Relaxed point defects in Ag2ZnSnTe3S (Cm)

Each is one defect in a periodic cell, named by the atoms that it adds and removes. Nearby atoms may have rearranged, and its site needn't be the most stable one. Unless it was free, the lattice is the bulk crystal's, which may come from another functional.

One Ag vacancy (Ag11S6Sn6Te18Zn6, charge -1), relaxed in r2SCAN+rVV10:
47
Lattice="4.1788 8.6556 -6.3811 4.2392 8.6556 6.3756 8.418 -8.6556 -0.0055" pbc="T T T"
S 12.612 0.146 -4.836
S 8.451 4.306 -4.815
Zn 10.45 4.299 -3.533
Zn 6.072 8.678 -3.467
Sn 10.656 -0.02 -3.376
Sn 6.417 4.33 -3.385
Te 10.476 -2.279 -1.757
Te 6.316 -2.057 -1.777
Te 6.248 2.083 -1.766
Te 10.496 2.265 -1.796
Te 10.523 6.358 -1.816
Te 6.308 6.608 -1.798
Te 14.723 6.611 -1.793
Te 6.307 10.745 -1.776
Te 10.556 10.908 -1.779
Te 1.857 2.225 -1.682
Ag 4.069 2.426 -0.081
Ag 12.758 11.038 -0.097
Ag 4.207 -2.393 -0.004
Ag 8.401 1.925 -0.016
Ag 12.62 2.4 0.003
Ag 4.212 6.23 -0.011
Ag 12.632 6.264 0.001
Ag 8.434 6.735 -0.012
Ag 8.44 10.589 -0.011
Ag 8.396 -2.046 0.119
Ag 8.405 15.46 0.056
Te 8.414 -4.557 1.263
Te 4.136 0.03 1.377
Te 12.58 -0.017 1.378
Te 8.363 4.335 1.39
Te 12.593 8.679 1.389
Te 8.363 13.002 1.385
S 8.472 -0.002 1.603
S 4.241 4.306 1.606
S 12.678 4.339 1.609
S 8.469 8.665 1.601
Zn 10.411 8.66 2.939
Sn 6.414 -0.009 2.999
Zn 10.397 0.085 2.988
Zn 14.617 4.247 2.994
Sn 2.161 4.343 2.983
Zn 6.172 4.334 2.953
Sn 10.629 4.299 3.036
Sn 6.423 8.703 3.035
Te 6.303 6.41 4.609
Te 10.777 2.098 4.685

One Zn vacancy (Ag12S6Sn6Te18Zn5, charge -2), loosely relaxed in r2SCAN+rVV10:
47
Lattice="4.1788 8.6556 -6.3811 4.2392 8.6556 6.3756 8.418 -8.6556 -0.0055" pbc="T T T"
S 12.587 -0.001 -4.762
S 8.427 4.325 -4.748
Sn 10.594 -0.001 -3.442
Zn 10.366 4.333 -3.419
Sn 6.406 4.398 -3.26
Te 6.258 6.77 -1.969
Te 6.299 10.567 -1.925
Te 10.524 -2.241 -1.777
Te 6.263 -2.068 -1.77
Te 10.525 2.245 -1.785
Te 10.497 6.42 -1.767
Te 14.735 6.601 -1.791
Te 10.51 10.909 -1.79
Te 6.258 2.067 -1.744
Te 2.067 2.265 -1.736
Ag 12.769 2.427 -0.083
Ag 4.363 6.212 -0.069
Ag 8.254 6.744 -0.095
Ag 8.314 10.59 -0.056
Ag 8.421 -1.922 -0.017
Ag 8.422 1.941 -0.023
Ag 12.635 6.246 -0.016
Ag 12.616 11.069 0.003
Ag 8.374 -6.753 0.059
Ag 4.213 -2.332 0.087
Ag 4.195 2.336 0.09
Ag 8.378 15.388 0.068
Te 12.613 0.002 1.346
Te 8.377 -4.306 1.407
Te 8.357 4.367 1.355
Te 12.497 8.657 1.377
Te 8.406 12.944 1.409
Te 4.157 0.001 1.521
S 8.555 0.014 1.582
S 12.698 4.314 1.591
S 4.236 4.352 1.618
S 8.438 8.653 1.591
Sn 6.466 -0.001 2.944
Zn 10.467 0.004 2.928
Zn 6.174 4.329 2.95
Sn 10.634 4.342 2.983
Zn 14.637 4.333 2.954
Sn 6.417 8.654 3.035
Zn 10.359 8.673 2.952
Sn 2.212 4.255 3.1
Te 10.54 2.09 4.589
Te 6.32 6.392 4.644

One Sn vacancy (Ag12S6Sn5Te18Zn6, charge -4), relaxed in r2SCAN+rVV10:
47
Lattice="4.1788 8.6556 -6.3811 4.2392 8.6556 6.3756 8.418 -8.6556 -0.0055" pbc="T T T"
S 8.439 4.333 -4.782
S 4.197 8.632 -4.779
Zn 6.227 8.652 -3.57
Sn 10.558 0.008 -3.368
Sn 6.408 4.318 -3.356
Zn 10.337 4.558 -3.328
Te 10.507 6.68 -1.958
Te 10.541 10.585 -1.984
Te 10.5 -2.303 -1.79
Te 2.098 2.275 -1.768
Te 10.478 2.335 -1.848
Te 6.289 6.592 -1.777
Te 14.689 6.61 -1.779
Te 6.282 10.703 -1.758
Te 6.294 -2.059 -1.728
Te 6.297 2.073 -1.709
Ag 12.434 6.223 -0.118
Ag 8.556 6.695 -0.063
Ag 8.582 10.563 -0.117
Ag 12.421 11.146 -0.116
Ag 8.398 -6.717 0.009
Ag 12.571 2.388 -0.025
Ag 4.215 6.225 0.011
Ag 8.435 15.351 -0.034
Ag 4.16 -2.233 0.122
Ag 8.466 -1.849 0.061
Ag 8.517 1.87 0.061
Ag 4.162 2.222 0.124
Te 12.552 8.68 1.319
Te 8.352 -4.317 1.407
Te 12.622 -0.004 1.418
Te 8.323 4.342 1.404
Te 8.362 12.939 1.367
S 8.447 0.009 1.636
S 4.255 4.305 1.629
S 12.659 4.342 1.579
S 8.488 8.657 1.589
Te 4.311 -0.005 1.652
Zn 10.309 0.004 2.837
Zn 14.601 4.31 2.913
Sn 2.206 4.319 3.039
Sn 10.601 4.342 3.01
Zn 10.414 8.665 2.957
Zn 6.155 4.087 3.082
Sn 6.473 8.613 3.051
Te 10.512 2.076 4.606
Te 6.364 6.304 4.589

One Sn vacancy (Ag12S6Sn5Te18Zn6, charge -2, atomic moments summing to 1.3 μB), loosely relaxed in r2SCAN+rVV10:
47
Lattice="4.1788 8.6556 -6.3811 4.2392 8.6556 6.3756 8.418 -8.6556 -0.0055" pbc="T T T"
S 8.38 4.294 -4.775
S 4.22 8.637 -4.772
Zn 6.235 8.636 -3.538
Sn 10.595 0.025 -3.352
Zn 10.336 4.516 -3.425
Sn 6.383 4.323 -3.305
Te 10.545 6.771 -2.222
Te 10.55 10.545 -2.205
Te 10.522 -2.282 -1.789
Te 2.082 2.241 -1.76
Te 10.532 2.353 -1.839
Te 6.317 -2.093 -1.698
Te 6.325 2.064 -1.673
Te 6.383 6.599 -1.708
Te 14.553 6.569 -1.723
Te 6.424 10.693 -1.696
Ag 12.268 6.258 -0.073
Ag 8.796 6.654 -0.134
Ag 8.807 10.593 -0.109
Ag 12.153 11.167 -0.133
Ag 8.369 15.375 -0.061
Ag 8.342 -6.747 -0.038
Ag 12.632 2.369 -0.021
Ag 4.25 6.236 0.017
Ag 4.157 -2.267 0.118
Ag 8.503 -1.801 0.074
Ag 8.573 1.83 0.065
Ag 4.163 2.269 0.128
Te 8.39 -4.336 1.355
Te 8.345 4.355 1.36
Te 12.549 8.716 1.398
Te 8.38 12.959 1.39
Te 12.575 -0.011 1.453
Te 4.323 -0.041 1.63
S 12.599 4.335 1.614
S 8.527 8.631 1.566
S 8.411 0.017 1.672
S 4.235 4.329 1.652
Zn 10.26 -0.004 2.895
Zn 14.582 4.314 2.921
Zn 6.192 4.168 3.043
Sn 2.186 4.298 3.05
Sn 10.553 4.316 3.046
Sn 6.481 8.615 3.001
Zn 10.391 8.642 3.024
Te 6.336 6.351 4.607
Te 10.353 2.064 4.685

One Sn vacancy (Ag12S6Sn5Te18Zn6, charge -3, atomic moments summing to 0.7 μB), relaxed in r2SCAN+rVV10:
47
Lattice="4.1788 8.6556 -6.3811 4.2392 8.6556 6.3756 8.418 -8.6556 -0.0055" pbc="T T T"
S 8.421 4.327 -4.784
S 4.205 8.644 -4.776
Zn 6.229 8.672 -3.557
Sn 10.562 0.001 -3.386
Zn 10.36 4.484 -3.353
Sn 6.414 4.326 -3.329
Te 10.535 10.52 -2.127
Te 10.498 6.671 -2.043
Te 10.538 -2.302 -1.806
Te 2.069 2.261 -1.778
Te 10.496 2.302 -1.829
Te 6.363 6.614 -1.757
Te 6.304 -2.075 -1.708
Te 6.296 2.082 -1.681
Te 14.632 6.591 -1.737
Te 6.378 10.716 -1.721
Ag 12.328 6.203 -0.11
Ag 8.734 10.609 -0.102
Ag 12.226 11.157 -0.092
Ag 8.346 -6.735 -0.041
Ag 8.5 -1.874 0.045
Ag 12.616 2.378 -0.048
Ag 4.262 6.26 -0.003
Ag 8.649 6.694 -0.043
Ag 8.405 15.367 -0.038
Ag 4.168 -2.231 0.129
Ag 8.512 1.855 0.074
Ag 4.141 2.282 0.113
Te 12.531 8.668 1.33
Te 8.372 -4.346 1.393
Te 12.595 0.007 1.437
Te 8.338 4.34 1.399
Te 8.382 12.959 1.382
Te 4.292 0.032 1.62
S 8.469 -0.021 1.63
S 4.249 4.341 1.634
S 12.64 4.331 1.58
S 8.512 8.668 1.6
Zn 10.297 -0.009 2.882
Zn 14.592 4.301 2.901
Sn 2.208 4.324 3.044
Sn 10.597 4.33 3.027
Sn 6.47 8.619 3.024
Zn 10.416 8.663 2.994
Zn 6.17 4.133 3.072
Te 10.391 2.073 4.649
Te 6.35 6.335 4.607

One Sn vacancy (Ag12S6Sn5Te18Zn6, charge -1, atomic moments summing to 0.7 μB), loosely relaxed in r2SCAN+rVV10:
47
Lattice="4.1788 8.6556 -6.3811 4.2392 8.6556 6.3756 8.418 -8.6556 -0.0055" pbc="T T T"
S 8.399 4.329 -4.803
S 4.217 8.66 -4.778
Zn 6.231 8.68 -3.546
Sn 10.581 0.027 -3.387
Zn 10.357 4.457 -3.416
Sn 6.4 4.31 -3.332
Te 10.549 10.482 -2.183
Te 10.461 6.688 -2.096
Te 10.561 -2.273 -1.798
Te 2.056 2.262 -1.765
Te 10.513 2.326 -1.809
Te 6.304 -2.088 -1.703
Te 6.309 2.067 -1.679
Te 6.397 6.606 -1.749
Te 14.587 6.576 -1.725
Te 6.399 10.712 -1.695
Ag 12.284 6.233 -0.114
Ag 8.788 10.608 -0.121
Ag 12.175 11.132 -0.087
Ag 8.325 -6.717 -0.045
Ag 8.492 -1.84 0.029
Ag 12.632 2.366 -0.024
Ag 4.288 6.235 0.007
Ag 8.686 6.671 -0.036
Ag 8.371 15.374 -0.033
Ag 4.168 -2.214 0.142
Ag 8.514 1.803 0.07
Ag 4.156 2.322 0.094
Te 8.384 -4.316 1.373
Te 12.584 -0.014 1.436
Te 8.354 4.306 1.374
Te 12.535 8.673 1.363
Te 8.383 12.953 1.374
Te 4.322 0.057 1.645
S 12.632 4.343 1.575
S 8.506 8.664 1.592
S 8.444 -0.032 1.663
S 4.263 4.326 1.662
Zn 10.3 -0.013 2.887
Zn 14.589 4.318 2.906
Sn 2.203 4.308 3.048
Sn 10.601 4.318 3.03
Sn 6.462 8.628 3.011
Zn 10.403 8.65 3
Zn 6.215 4.166 3.065
Te 6.336 6.358 4.637
Te 10.349 2.064 4.657

One interstitial S atom (Ag12S7Sn6Te18Zn6, charge -2), relaxed in r2SCAN+rVV10:
49
Lattice="4.1788 8.6556 -6.3811 4.2392 8.6556 6.3756 8.418 -8.6556 -0.0055" pbc="T T T"
S 8.445 4.287 -4.77
S 4.245 8.677 -4.739
Sn 10.57 -0.029 -3.425
Zn 10.375 4.233 -3.401
Sn 6.442 4.286 -3.304
Zn 6.074 8.616 -3.298
Te 10.591 -2.311 -1.892
Te 10.411 2.191 -1.809
Te 2.157 2.29 -1.794
Te 10.431 11.06 -1.798
Te 10.409 6.262 -1.701
Te 6.288 6.538 -1.665
Te 6.386 -2.12 -1.62
Te 6.396 2.071 -1.649
Te 14.802 6.421 -1.589
Te 6.227 10.675 -1.643
Ag 8.484 -6.749 -0.039
Ag 8.584 -1.978 0.037
Ag 12.496 2.336 0.013
Ag 12.558 6.012 -0.019
Ag 8.416 10.534 0.011
Ag 12.546 10.999 0.005
Ag 4.226 -2.394 0.076
Ag 4.202 2.395 0.059
Ag 4.166 6.334 0.078
Ag 8.377 6.929 0.08
Ag 8.593 15.397 0.083
Ag 8.449 2.074 0.327
S 9.643 0.021 1.081
Te 12.547 8.531 1.327
Te 8.387 -4.379 1.415
Te 8.465 12.958 1.387
Te 3.883 -0.019 1.453
Te 12.423 0.013 1.499
Te 8.415 4.531 1.499
S 4.258 4.359 1.644
S 12.661 4.216 1.69
S 8.734 8.744 1.72
Sn 6.48 0.999 2.107
Sn 6.471 8.781 2.798
Zn 14.673 4.281 2.909
S 7.497 -1.128 3.022
Sn 2.226 4.244 3.071
Sn 10.656 4.252 3.145
Zn 6.129 4.536 3.107
Zn 10.587 8.613 3.094
Zn 9.706 -0.252 3.32
Te 6.418 6.627 4.589
Te 10.497 1.934 4.681

One interstitial Te atom (Ag12S6Sn6Te19Zn6, charge -2), relaxed in r2SCAN+rVV10:
49
Lattice="4.1788 8.6556 -6.3811 4.2392 8.6556 6.3756 8.418 -8.6556 -0.0055" pbc="T T T"
S 8.217 4.31 -4.822
S 4.252 8.638 -4.7
Zn 10.123 4.132 -3.513
Sn 10.662 -0.206 -3.274
Sn 6.255 4.531 -3.336
Sn 10.308 8.508 -3.267
Zn 6.093 8.966 -3.309
Te 6.363 11.232 -2.032
Te 10.363 -2.634 -1.879
Te 10.279 2.116 -1.773
Te 6.319 2.237 -1.763
Te 10.379 6.183 -1.77
Te 2.043 2.081 -1.742
Te 6.221 6.819 -1.679
Te 6.33 -1.91 -1.648
Te 14.642 6.839 -1.569
Te 10.435 10.713 -1.62
Ag 12.511 3.016 -0.59
Ag 4.192 5.461 -0.42
Ag 8.135 10.32 -0.07
Ag 4.148 -2.401 -0.015
Ag 4.183 2.348 -0.038
Ag 12.529 6.085 -0.023
Ag 8.374 -6.76 0.064
Ag 8.516 -1.918 0.139
Ag 8.401 6.733 0.066
Ag 12.589 10.931 0.112
Ag 8.372 15.315 0.134
Ag 8.295 1.901 0.157
Te 5.379 9.25 0.743
Te 11.358 -0.701 1.025
Te 8.313 12.836 1.313
Te 7.999 -4.377 1.362
Te 3.967 -0.03 1.407
Te 12.679 8.525 1.437
Te 8.438 4.334 1.469
S 4.65 4.152 1.605
S 12.592 4.185 1.6
S 8.132 0.002 1.749
S 8.793 8.626 1.699
Sn 10.723 -3.705 2.542
Zn 14.572 4.021 2.8
Zn 10.067 0.135 3.12
Zn 6.374 4.098 3.072
Sn 10.654 4.468 3.115
Sn 6.709 8.469 3.059
Zn 10.655 8.783 3.055
Te 10.482 2.181 4.648
Te 6.229 6.227 4.642

One interstitial Zn atom (Ag12S6Sn6Te18Zn7, charge +1, atomic moments summing to 0.7 μB), loosely relaxed in r2SCAN+rVV10:
49
Lattice="4.1788 8.6556 -6.3811 4.2392 8.6556 6.3756 8.418 -8.6556 -0.0055" pbc="T T T"
S 8.384 4.339 -4.774
S 4.245 8.598 -4.792
Zn 10.318 4.313 -3.46
Sn 10.643 -0.014 -3.362
Sn 6.348 4.3 -3.356
Zn 6.14 8.568 -3.443
Sn 14.597 4.129 -3.349
Te 14.635 6.533 -1.868
Te 6.217 -2.083 -1.79
Te 6.308 2.031 -1.783
Te 10.451 2.263 -1.808
Te 10.599 6.365 -1.811
Te 10.539 10.909 -1.757
Te 10.475 -2.244 -1.746
Te 2.085 2.419 -1.656
Te 6.321 6.554 -1.748
Te 6.299 10.584 -1.701
Ag 12.57 2.577 -0.136
Ag 8.502 6.73 -0.073
Ag 8.429 15.358 -0.074
Ag 8.384 -6.821 -0.013
Ag 8.335 -1.959 -0.044
Ag 8.404 1.918 0.015
Ag 4.264 2.523 -0.019
Ag 4.197 6.269 -0.011
Ag 8.463 10.638 0.009
Ag 12.629 11.069 0.031
Ag 12.566 6.211 0.125
Ag 4.289 -2.317 0.157
Te 8.271 -4.381 1.304
Te 8.403 4.334 1.324
Te 4.113 0.123 1.386
Te 12.478 0.05 1.405
Te 12.664 8.65 1.357
Te 8.332 13.015 1.379
S 8.359 -0.03 1.543
S 8.717 8.658 1.479
S 12.685 4.267 1.653
S 4.21 4.39 1.778
Zn 10.224 0.071 2.889
Zn 10.526 8.632 2.915
Sn 6.658 8.89 2.92
Sn 6.372 -0.003 3.019
Zn 6.343 4.242 2.966
Sn 10.613 4.292 3.024
Zn 14.626 4.371 2.978
Zn 4.261 6.539 2.971
Te 6.416 6.447 4.534
Te 10.502 2.029 4.616

One interstitial Sn atom (Ag12S6Sn7Te18Zn6, charge +2), relaxed in r2SCAN+rVV10:
49
Lattice="4.1788 8.6556 -6.3811 4.2392 8.6556 6.3756 8.418 -8.6556 -0.0055" pbc="T T T"
S 4.232 8.658 -4.863
S 8.42 4.383 -4.711
Zn 6.171 8.624 -3.497
Sn 10.631 0.005 -3.363
Zn 10.366 4.331 -3.409
Sn 6.383 4.316 -3.299
Te 10.55 -2.252 -1.771
Te 6.24 -2.046 -1.794
Te 2.144 2.256 -1.779
Te 10.55 2.265 -1.78
Te 10.552 6.398 -1.769
Te 14.566 6.478 -1.777
Te 6.211 6.618 -1.783
Te 6.265 10.652 -1.783
Te 10.587 10.96 -1.832
Te 6.298 2.044 -1.745
Ag 8.475 10.514 -0.192
Ag 8.401 -1.845 -0.138
Ag 8.391 6.743 -0.145
Ag 4.199 -2.402 0.037
Ag 8.45 1.949 -0.034
Ag 4.229 2.404 0.037
Ag 12.633 2.368 0.028
Ag 8.326 -6.487 0.109
Ag 12.542 6.229 0.133
Ag 4.192 6.312 0.085
Ag 12.522 11.115 0.138
Ag 8.337 15.122 0.176
Te 8.353 4.371 1.282
Te 8.358 -4.16 1.4
Te 4.163 0.004 1.375
S 8.74 8.646 1.421
Te 12.653 8.67 1.354
Te 8.361 12.775 1.439
S 8.384 0.01 1.527
Te 12.64 0.02 1.514
S 4.242 4.338 1.592
S 12.676 4.281 1.631
Zn 10.165 -0.01 2.929
Zn 6.203 4.313 2.862
Sn 10.587 4.403 2.937
Sn 6.784 8.66 2.863
Zn 10.535 8.674 2.94
Sn 6.39 0 3.023
Sn 2.211 4.221 2.983
Zn 14.603 4.353 2.96
Te 10.365 2.161 4.597
Te 6.373 6.38 4.556
Sn 12.578 -0.022 4.669

One interstitial Sn atom (Ag12S6Sn7Te18Zn6, charge +1, atomic moments summing to 0.7 μB), loosely relaxed in r2SCAN+rVV10:
49
Lattice="4.1788 8.6556 -6.3811 4.2392 8.6556 6.3756 8.418 -8.6556 -0.0055" pbc="T T T"
S 8.343 4.409 -4.723
S 4.334 8.658 -4.729
Zn 10.337 4.277 -3.486
Sn 10.733 -0.015 -3.312
Sn 6.347 4.374 -3.252
Zn 6.143 8.652 -3.264
Te 2.251 2.098 -2.057
Te 10.505 2.274 -1.781
Te 10.622 6.338 -1.849
Te 10.598 10.994 -1.827
Te 10.51 -2.268 -1.721
Te 6.233 -2.085 -1.703
Te 6.264 2.086 -1.705
Te 14.626 6.542 -1.737
Te 6.23 6.609 -1.591
Te 6.301 10.694 -1.58
Ag 8.53 6.699 -0.124
Ag 8.549 -6.697 -0.036
Ag 4.069 -2.349 0.02
Ag 8.38 -1.967 0.006
Ag 8.42 1.964 0.008
Ag 4.114 2.344 0.018
Ag 8.567 10.674 -0.014
Ag 8.582 15.31 0.02
Ag 12.546 2.388 0.089
Ag 12.581 6.266 0.125
Ag 4.11 6.278 0.201
Ag 12.539 11.081 0.174
Te 8.346 4.363 1.34
S 9.287 8.649 1.269
Te 8.376 -4.367 1.366
Te 12.77 8.661 1.442
Te 8.351 13.005 1.447
Te 3.994 0.001 1.456
S 8.127 0.001 1.524
Te 12.042 0.028 1.473
S 4.168 4.257 1.639
S 12.62 4.325 1.661
Sn 6.927 8.672 2.028
Zn 9.89 -0.014 2.949
Zn 6.142 4.349 2.888
Sn 10.557 4.357 3.015
Zn 14.545 4.356 3
Sn 6.223 0.011 3.073
Sn 2.162 4.224 3.082
Zn 10.692 8.652 3.073
Te 6.468 6.56 4.3
Sn 4.364 8.644 4.271
Te 10.396 2.094 4.668

S in place of one Ag atom (Ag11S7Sn6Te18Zn6, charge +1), loosely relaxed in r2SCAN+rVV10:
48
Lattice="4.1788 8.6556 -6.3811 4.2392 8.6556 6.3756 8.418 -8.6556 -0.0055" pbc="T T T"
S 8.464 4.364 -4.723
S 12.607 0.107 -4.618
Zn 10.438 4.316 -3.403
Sn 6.4 4.384 -3.338
Zn 6.092 8.697 -3.308
Sn 10.618 -0.003 -3.232
Te 2.112 2.276 -1.959
Te 10.563 6.385 -1.752
Te 10.742 10.91 -1.799
Te 10.433 -2.297 -1.679
Te 6.327 -2.012 -1.711
Te 6.065 2.116 -1.749
Te 10.381 2.278 -1.683
Te 6.254 6.602 -1.706
Te 14.811 6.69 -1.717
Te 6.426 10.761 -1.657
Ag 12.615 2.435 -0.116
Ag 8.441 6.723 -0.054
Ag 4.2 -2.412 -0.005
Ag 8.221 1.886 -0.02
Ag 12.701 6.301 -0.005
Ag 8.646 10.559 -0.028
Ag 4.043 2.394 0.147
Ag 4.16 6.23 0.059
Ag 12.776 11.042 0.137
Ag 8.36 -2.2 0.214
Ag 8.455 15.505 0.204
Te 12.569 0.05 1.329
Te 8.318 4.332 1.34
Te 8.413 12.98 1.342
Te 4.079 -0.028 1.447
Te 8.428 -4.601 1.477
S 8.387 -0.07 1.531
Te 12.609 8.653 1.468
S 12.672 4.334 1.553
S 8.53 8.623 1.574
S 4.223 4.343 1.697
Zn 10.345 -0.141 2.803
Zn 14.631 4.536 2.823
Sn 10.606 4.546 2.891
Sn 6.449 8.508 2.897
Sn 6.392 -0.04 3.013
Zn 6.188 4.354 2.976
Zn 10.416 8.682 2.977
Sn 2.187 4.378 3.142
Te 10.422 2.108 4.382
Te 6.284 6.397 4.663
S 12.62 1.683 5.339

Te in place of one Ag atom (Ag11S6Sn6Te19Zn6, charge +1), relaxed in r2SCAN+rVV10:
48
Lattice="4.1788 8.6556 -6.3811 4.2392 8.6556 6.3756 8.418 -8.6556 -0.0055" pbc="T T T"
S 8.456 4.363 -4.729
S 4.236 8.551 -4.515
Zn 10.429 4.324 -3.427
Sn 6.41 4.413 -3.316
Zn 6.179 8.736 -3.267
Sn 10.6 -0.002 -3.211
Te 2.212 2.287 -1.985
Te 10.575 6.378 -1.765
Te 10.589 10.911 -1.791
Te 10.425 -2.285 -1.657
Te 6.331 -1.978 -1.722
Te 6.145 2.134 -1.745
Te 10.402 2.297 -1.699
Te 6.279 6.626 -1.679
Te 14.827 6.733 -1.728
Te 6.394 10.81 -1.65
Ag 12.6 2.465 -0.094
Ag 8.473 6.696 -0.051
Ag 4.244 -2.391 0.036
Ag 8.279 1.858 -0.005
Ag 12.717 6.307 -0.027
Ag 8.552 10.56 0.041
Ag 4.116 2.422 0.137
Ag 4.165 6.252 0.054
Ag 12.636 11.052 0.118
Ag 8.533 15.411 0.088
Ag 8.327 -2.234 0.195
Te 12.572 0.068 1.323
Te 8.316 4.308 1.32
Te 4.098 -0.001 1.439
Te 12.621 8.661 1.449
Te 8.406 12.972 1.385
Te 8.442 -4.601 1.49
S 8.365 -0.109 1.51
S 12.683 4.362 1.551
S 8.555 8.597 1.563
S 4.215 4.371 1.684
Zn 10.332 -0.123 2.766
Zn 14.622 4.561 2.836
Sn 10.605 4.604 2.86
Sn 6.47 8.529 2.88
Sn 6.393 -0.034 3.02
Zn 6.174 4.334 2.951
Zn 10.432 8.715 2.972
Sn 2.191 4.423 3.146
Te 10.185 2.177 4.242
Te 6.377 6.381 4.62
Te 12.513 1.432 5.557

Te in place of one Zn atom (Ag12S6Sn6Te19Zn5, charge +2), relaxed in r2SCAN+rVV10:
48
Lattice="4.1788 8.6556 -6.3811 4.2392 8.6556 6.3756 8.418 -8.6556 -0.0055" pbc="T T T"
S 12.169 -0.273 -5.016
S 8.458 4.292 -4.817
Zn 10.366 4.231 -3.47
Sn 10.3 -0.101 -3.393
Sn 6.432 4.393 -3.406
Te 5.73 9.014 -3.363
Te 10.48 6.342 -1.865
Te 10.494 10.883 -1.893
Te 10.494 -2.349 -1.793
Te 10.582 2.17 -1.839
Te 14.535 6.735 -1.78
Te 6.403 -2 -1.664
Te 2.055 2.204 -1.734
Te 6.258 2.22 -1.694
Te 6.467 6.765 -1.74
Te 6.566 11.074 -1.421
Ag 8.327 15.138 -0.235
Ag 8.475 1.887 -0.112
Ag 4.273 6.301 -0.135
Ag 12.571 11.086 -0.101
Ag 8.396 -6.865 0.022
Ag 4.266 -2.453 -0.038
Ag 12.635 2.41 0.012
Ag 8.545 -2.053 0.135
Ag 4.147 2.46 0.061
Ag 12.474 6.276 0.057
Ag 8.597 6.703 0.095
Ag 8.795 10.488 0.231
Te 4.382 -0.023 1.224
Te 12.608 -0.002 1.345
Te 8.362 4.277 1.337
Te 8.406 -4.479 1.413
Te 12.336 8.716 1.354
Te 8.357 12.942 1.431
S 8.596 0.005 1.524
S 12.613 4.338 1.612
S 4.232 4.431 1.57
S 8.478 8.574 1.736
Sn 6.553 -0.042 2.918
Zn 10.465 0.125 2.902
Zn 14.536 4.236 2.946
Zn 6.176 4.325 2.865
Sn 10.585 4.421 3.039
Sn 2.231 4.48 3.037
Sn 6.379 8.606 3.052
Zn 10.36 8.741 3.101
Te 10.545 2.151 4.61
Te 6.368 6.306 4.601

Ag in place of one S atom (Ag13S5Sn6Te18Zn6, charge +1), loosely relaxed in r2SCAN+rVV10:
48
Lattice="4.1788 8.6556 -6.3811 4.2392 8.6556 6.3756 8.418 -8.6556 -0.0055" pbc="T T T"
S 8.465 4.332 -4.781
Ag 4.557 7.128 -3.918
Sn 10.781 0.019 -3.616
Sn 6.476 4.22 -3.348
Zn 10.328 4.246 -3.344
Zn 6.736 8.702 -3.1
Te 10.289 -2.166 -1.769
Te 6.295 -2.079 -1.796
Te 10.393 2.158 -1.807
Te 2.266 2.277 -1.823
Te 10.477 6.368 -1.757
Te 14.581 6.593 -1.783
Te 10.479 10.981 -1.799
Te 6.295 2.015 -1.726
Te 6.279 6.507 -1.714
Te 6.235 10.785 -1.683
Ag 8.398 -6.162 -0.529
Ag 8.416 15.076 -0.322
Ag 4.008 6.26 -0.085
Ag 4.263 -2.423 0.017
Ag 12.435 2.387 -0.028
Ag 8.429 10.652 -0.01
Ag 8.283 -1.998 0.147
Ag 8.401 1.881 0.056
Ag 4.271 2.436 0.112
Ag 12.555 6.236 0.09
Ag 8.505 6.821 0.076
Ag 12.519 11.026 0.076
Te 12.551 -0.016 1.318
Te 8.325 4.353 1.292
Te 4.272 -0.008 1.376
Te 12.528 8.644 1.403
Te 8.313 -4.409 1.477
Te 8.348 13.064 1.479
S 8.478 -0.016 1.637
S 12.626 4.27 1.608
S 4.247 4.402 1.603
S 8.445 8.76 1.608
Zn 10.45 -0.017 2.918
Zn 6.203 4.364 2.901
Zn 10.388 8.641 2.939
Sn 2.221 4.332 3.011
Sn 10.556 4.334 2.973
Zn 14.477 4.403 3.037
Sn 6.371 8.686 2.964
Sn 6.495 0.001 3.088
Te 10.359 2.055 4.556
Te 6.446 6.429 4.554

Ag in place of one S atom (Ag13S5Sn6Te18Zn6, charge -1), loosely relaxed in r2SCAN+rVV10:
48
Lattice="4.1788 8.6556 -6.3811 4.2392 8.6556 6.3756 8.418 -8.6556 -0.0055" pbc="T T T"
Ag 4.569 8.636 -4.938
S 8.382 4.309 -4.692
Sn 10.684 0.01 -3.626
Zn 10.321 4.325 -3.317
Sn 6.397 4.323 -3.22
Zn 6.523 8.662 -2.842
Te 2.251 2.35 -2.019
Te 10.528 6.55 -2.003
Te 10.52 10.789 -2.004
Te 10.411 -2.192 -1.878
Te 10.459 2.179 -1.847
Te 14.596 6.574 -1.705
Te 6.3 -2.064 -1.574
Te 6.314 2.051 -1.587
Te 6.316 6.484 -1.466
Te 6.331 10.838 -1.457
Ag 8.558 -6.451 -0.364
Ag 8.536 15.105 -0.393
Ag 12.43 2.435 0.045
Ag 3.979 6.237 -0.01
Ag 12.386 6.332 0.044
Ag 8.685 6.782 0.018
Ag 12.395 11.076 0.026
Ag 8.522 -2.09 0.132
Ag 8.55 1.89 0.097
Ag 4.143 2.35 0.11
Ag 8.696 10.684 0.061
Ag 4.155 -2.391 0.161
Te 3.047 -0.001 1.113
Te 8.452 4.344 1.348
Te 12.579 -0.001 1.359
Te 12.419 8.697 1.442
Te 8.444 13.114 1.428
Te 8.376 -4.497 1.484
S 8.733 -0.076 1.557
S 4.201 4.332 1.607
S 12.542 4.378 1.624
S 8.571 8.706 1.618
Sn 6.293 0.004 2.379
Zn 6.206 4.225 2.848
Zn 14.546 4.457 2.834
Sn 6.459 8.659 2.899
Zn 10.493 -0.014 3.004
Sn 2.23 4.29 3.099
Sn 10.569 4.343 3.136
Zn 10.391 8.645 3.104
Te 6.508 6.336 4.387
Te 10.436 2.038 4.705
